Relaxed structures: SrAl2Te2Se2

In SrAl2Te2Se2, every Sr atom was replaced by Ca or Ba. Each began in the structure of SrAl2Te2Se2, and the atoms and the lattice relaxed within its symmetry.

SrAl2Te2Se2 (Pnc2), relaxed in r2SCAN:
{"group": "Pnc2", "cell": {"a": 6.443, "b": 8.195, "c": 8.102}, "sites": [["Al", "2a", 0, 0, 0.4952], ["Al", "2b", 0.5, 0, 0.4827], ["Se", "4c", 0.2422, 0.157, 0.3344], ["Sr", "2a", 0, 0, 0.0068], ["Te", "4c", 0.256, 0.6746, 0.1733]]}

CaAl2Te2Se2 (Pnc2), relaxed in PBEsol:
{"group": "Pnc2", "cell": {"a": 6.392, "b": 7.791, "c": 7.682}, "sites": [["Al", "2a", 0, 0, 0.4944], ["Al", "2b", 0.5, 0, 0.4785], ["Ca", "2a", 0, 0, 0.0102], ["Se", "4c", 0.2397, 0.169, 0.3237], ["Te", "4c", 0.256, 0.6816, 0.1847]]}

BaAl2Te2Se2 (Pnc2), relaxed in PBEsol:
{"group": "Pnc2", "cell": {"a": 6.388, "b": 8.267, "c": 8.209}, "sites": [["Al", "2a", 0, 0, 0.4972], ["Al", "2b", 0.5, 0, 0.4819], ["Ba", "2a", 0, 0, 0.0044], ["Se", "4c", 0.2422, 0.1574, 0.336], ["Te", "4c", 0.2607, 0.6747, 0.1723]]}

CaAl2Te2Se2 (Pnc2), held on the lattice of SrAl2Te2Se2, relaxed in r2SCAN:
{"group": "Pnc2", "cell": {"a": 6.443, "b": 8.196, "c": 8.1}, "sites": [["Al", "2a", 0, 0, 0.4928], ["Al", "2b", 0.5, 0, 0.4825], ["Ca", "2a", 0, 0, 0.0159], ["Se", "4c", 0.2416, 0.1556, 0.3304], ["Te", "4c", 0.2511, 0.6748, 0.174]]}

CaAl2Te2Se2 (Pnc2), held on the lattice of SrAl2Te2Se2, relaxed in PBEsol:
{"group": "Pnc2", "cell": {"a": 6.392, "b": 7.998, "c": 7.936}, "sites": [["Al", "2a", 0, 0, 0.4935], ["Al", "2b", 0.5, 0, 0.4813], ["Ca", "2a", 0, 0, 0.0122], ["Se", "4c", 0.2406, 0.1631, 0.327], ["Te", "4c", 0.2527, 0.6796, 0.1795]]}
